Relaxed surfaces of Mo2Hf3Si3 (P63/mcm)

Miller indices refer to the conventional cell with roughly a = 7.7 Å, c = 5.2 Å. A slab's termination, or an adsorbate's site, needn't be the most stable one. Unless it was free, the lattice is the bulk crystal's, which may come from another functional.

A (10-10) slab (12 Hf, 8 Mo and 12 Si atoms), relaxed in r2SCAN with the first 12 atoms held:
32
Lattice="5.2043 0 0 0 7.6537 0 0 0 26.6054" pbc="T T F"
Hf 3.903 2.874 10.826
Hf 1.301 4.78 10.826
Si 3.903 0.778 12.477
Hf 1.301 1.92 12.477
Hf 3.903 5.734 12.477
Si 1.301 6.876 12.477
Hf 3.903 2.874 14.128
Hf 1.301 4.78 14.128
Mo 0 0 14.686
Mo 2.602 0 14.686
Si 1.301 2.302 15.118
Si 3.903 5.351 15.118
Hf 1.301 1.081 7.565
Hf 3.903 6.572 7.565
Si 3.903 1.534 8.25
Mo 0 3.827 8.299
Mo 2.602 3.827 8.299
Si 1.301 6.12 8.25
Si 1.301 2.286 9.892
Si 3.903 5.368 9.892
Mo 0 0 10.24
Mo 2.602 0 10.24
Si 3.903 1.528 16.456
Si 1.301 6.126 16.456
Mo 0 3.827 16.853
Mo 2.602 3.827 16.853
Hf 1.301 0.943 17.494
Hf 3.903 6.711 17.494
Hf 3.903 1.874 19.018
Hf 1.301 5.78 19.018
Si 1.301 3.116 19.085
Si 3.903 4.538 19.085

A (0001) slab (12 Hf, 8 Mo and 12 Si atoms), relaxed in r2SCAN:
32
Lattice="7.6537 0 0 -3.8269 6.6283 0 0 0 25.4086" pbc="T T F"
Mo 3.827 2.209 7.791
Si 1.538 2.671 8.795
Si -2.282 3.961 8.795
Si 0.745 6.624 8.795
Hf 1.891 0.016 8.87
Hf 6.694 1.63 8.87
Hf 2.895 4.982 8.87
Mo 0 4.419 9.968
Mo 3.827 2.209 10.178
Hf 5.745 0.004 11.411
Hf 0.957 1.651 11.411
Si -1.522 2.645 11.394
Si 2.297 3.988 11.394
Hf 4.778 4.974 11.411
Si -0.775 6.624 11.394
Mo 0 4.419 12.587
Mo 3.827 2.209 12.822
Si 4.602 0.005 14.014
Hf -0.951 1.654 13.997
Si 1.53 2.64 14.014
Si 5.349 3.983 14.014
Hf 2.87 4.978 13.997
Hf -1.919 6.625 13.997
Mo 0 4.419 15.231
Mo 3.827 2.209 15.441
Hf 0.932 1.646 16.539
Hf -2.867 4.998 16.539
Hf 1.936 6.612 16.539
Si 3.082 0.004 16.614
Si 6.109 2.667 16.614
Si 2.289 3.957 16.614
Mo 0 4.419 17.618

A (11-22) slab (30 Hf, 20 Mo and 30 Si atoms), relaxed in r2SCAN:
80
Lattice="9.2555 0 0 0 13.2566 0 0 0 24.8846" pbc="T T F"
Si 6.385 0 7.627
Hf 1.482 1.715 7.753
Hf 1.482 11.542 7.753
Si 5.526 3.978 7.898
Si 5.526 9.279 7.898
Mo 7.535 2.26 8.228
Mo 2.931 4.294 8.24
Hf 0.726 6.628 8.248
Hf 5.22 6.628 8.221
Mo 2.931 8.962 8.24
Mo 7.535 10.997 8.228
Si 0.289 3.983 8.296
Si 0.289 9.273 8.296
Si 8.813 0 8.411
Hf 4.472 1.656 8.694
Hf 4.472 11.601 8.694
Hf 7.478 5.002 9.631
Si 3.009 6.628 9.626
Hf 7.478 8.255 9.631
Si 2.422 2.623 10.121
Si 2.422 10.633 10.121
Hf 2.053 0 10.246
Hf 6.772 0 10.335
Mo 9.01 2.181 10.269
Mo 4.365 4.433 10.295
Mo 4.365 8.824 10.295
Mo 9.01 11.076 10.269
Si 6.385 2.669 10.511
Si 6.385 10.587 10.511
Hf 1.287 4.969 10.839
Hf 1.287 8.288 10.839
Si 5.781 6.628 10.922
Si 9.136 0 11.835
Hf 4.326 1.654 11.901
Hf 4.326 11.603 11.901
Si 8.465 3.983 12.176
Si 8.465 9.273 12.176
Mo 1.225 2.227 12.442
Mo 5.853 4.429 12.442
Hf 3.532 6.628 12.436
Hf 8.173 6.628 12.448
Mo 5.853 8.828 12.442
Mo 1.225 11.03 12.442
Si 3.241 3.983 12.708
Si 3.241 9.273 12.708
Si 2.569 0 13.049
Hf 7.379 1.654 12.984
Hf 7.379 11.603 12.984
Hf 1.163 4.969 14.046
Si 5.925 6.628 13.962
Hf 1.163 8.288 14.046
Si 5.321 2.669 14.373
Si 5.321 10.587 14.373
Hf 4.933 0 14.549
Hf 0.397 0 14.638
Mo 2.695 2.181 14.616
Mo 7.341 4.433 14.59
Mo 7.341 8.824 14.59
Mo 2.695 11.076 14.616
Si 0.028 2.623 14.764
Si 0.028 10.633 14.764
Hf 4.227 5.002 15.254
Si 8.696 6.628 15.259
Hf 4.227 8.255 15.254
Hf 7.233 1.656 16.19
Hf 7.233 11.601 16.19
Si 2.892 0 16.473
Si 2.161 3.983 16.589
Mo 8.775 4.294 16.645
Hf 1.724 6.628 16.637
Mo 8.775 8.962 16.645
Si 2.161 9.273 16.589
Mo 4.17 2.26 16.657
Hf 6.485 6.628 16.663
Mo 4.17 10.997 16.657
Si 6.179 3.978 16.987
Si 6.179 9.279 16.987
Hf 0.968 1.715 17.132
Hf 0.968 11.542 17.132
Si 5.32 0 17.257

A (10-11) slab (18 Hf, 12 Mo and 18 Si atoms), relaxed in r2SCAN:
48
Lattice="7.6537 0 0 3.8269 8.4273 0 0 0 27.2872" pbc="T T F"
Hf 0.986 1.203 7.687
Si 6.126 0.396 8.118
Mo 3.728 6.607 8.359
Si 4.521 4.064 8.522
Hf 1.87 4.021 8.635
Mo 3.758 1.512 8.874
Si 6.117 7.749 8.925
Hf 6.708 2.755 9.451
Hf 8.658 6.965 9.564
Si 1.497 1.965 10.228
Mo 3.823 8.162 10.243
Hf 5.769 5.603 10.465
Si 3.061 5.617 10.61
Mo 3.804 3.053 10.904
Si 5.375 0.923 10.966
Hf 2.89 0.087 11.598
Hf 8.586 4.353 11.595
Si 6.112 3.546 12.163
Mo 7.641 1.367 12.313
Si 4.607 7.203 12.583
Hf 9.56 7.259 12.636
Si 2.296 2.48 13.023
Mo 3.83 4.685 12.967
Hf 4.783 1.721 13.636
Hf 6.698 5.921 13.652
Mo 7.651 2.957 14.32
Si 9.185 5.163 14.264
Hf 1.921 0.383 14.651
Si 6.874 0.44 14.704
Mo 3.84 6.275 14.974
Si 5.369 4.097 15.124
Hf 2.894 3.289 15.692
Hf 8.591 7.556 15.689
Si 6.105 6.72 16.321
Mo 7.677 4.589 16.383
Si 8.419 2.025 16.678
Hf 5.712 2.039 16.822
Mo 3.83 7.907 17.044
Si 9.983 5.677 17.059
Hf 2.823 0.677 17.723
Hf 4.773 4.888 17.836
Mo 7.723 6.13 18.414
Si 9.19 8.321 18.362
Hf 1.957 3.621 18.652
Si 6.96 3.579 18.766
Mo 7.752 1.036 18.928
Si 5.355 7.246 19.169
Hf 10.494 6.439 19.6

A (10-12) slab (30 Hf, 20 Mo and 30 Si atoms), relaxed in r2SCAN:
80
Lattice="7.6537 0 0 0 14.2416 0 0 0 26.6187" pbc="T T F"
Si 1.554 4.978 7.689
Si 2.273 12.099 7.689
Hf 6.764 4.002 8.042
Hf 4.716 11.122 8.042
Mo 7.551 6.919 8.208
Mo 3.93 14.04 8.208
Si 4.599 2.35 8.411
Si 6.881 9.471 8.411
Hf 1.914 2.449 8.51
Hf 1.913 9.57 8.51
Mo 3.844 4.841 8.904
Mo 7.637 11.962 8.904
Hf 6.695 0.83 9.035
Hf 4.786 7.951 9.035
Si 2.313 6.983 9.062
Si 1.514 14.104 9.062
Si 6.104 5.792 9.973
Si 5.377 12.913 9.973
Hf 0.976 4.925 10.375
Hf 2.851 12.045 10.375
Mo 3.808 0.776 10.496
Mo 0.019 7.897 10.496
Si 3.039 3.317 10.884
Hf 5.728 3.302 10.883
Si 0.788 10.438 10.884
Hf 5.753 10.423 10.883
Mo 3.809 5.86 11.27
Mo 0.018 12.981 11.27
Hf 0.958 1.738 11.41
Hf 2.869 8.858 11.41
Si 6.128 0.843 11.807
Si 5.353 7.963 11.807
Si 1.523 6.764 12.413
Si 2.304 13.885 12.413
Hf 6.697 5.833 12.751
Hf 4.784 12.953 12.751
Mo 3.849 1.762 12.917
Mo 7.632 8.883 12.917
Hf 1.915 4.279 13.309
Si 4.602 4.279 13.309
Hf 1.911 11.4 13.309
Si 6.878 11.4 13.309
Mo 3.849 6.796 13.702
Mo 7.632 13.917 13.702
Hf 6.697 2.725 13.868
Hf 4.784 9.846 13.868
Si 1.523 1.794 14.206
Si 2.304 8.915 14.206
Si 5.353 0.595 14.812
Si 6.128 7.715 14.812
Hf 0.958 6.821 15.209
Hf 2.869 13.941 15.209
Mo 3.809 2.698 15.348
Mo 0.018 9.819 15.348
Si 3.039 5.241 15.734
Hf 5.728 5.256 15.735
Si 0.788 12.362 15.734
Hf 5.753 12.377 15.735
Mo 0.019 0.661 16.123
Mo 3.808 7.782 16.123
Hf 0.976 3.633 16.243
Hf 2.851 10.754 16.243
Si 6.104 2.766 16.645
Si 5.377 9.887 16.645
Hf 4.786 0.608 17.584
Si 2.313 1.575 17.557
Hf 6.695 7.728 17.584
Si 1.514 8.696 17.557
Mo 3.844 3.717 17.714
Mo 7.637 10.838 17.714
Hf 1.914 6.109 18.109
Hf 1.913 13.229 18.109
Si 4.599 6.208 18.208
Si 6.881 13.329 18.208
Mo 7.551 1.639 18.41
Mo 3.93 8.76 18.41
Hf 6.764 4.557 18.577
Hf 4.716 11.677 18.577
Si 1.554 3.58 18.93
Si 2.273 10.701 18.93
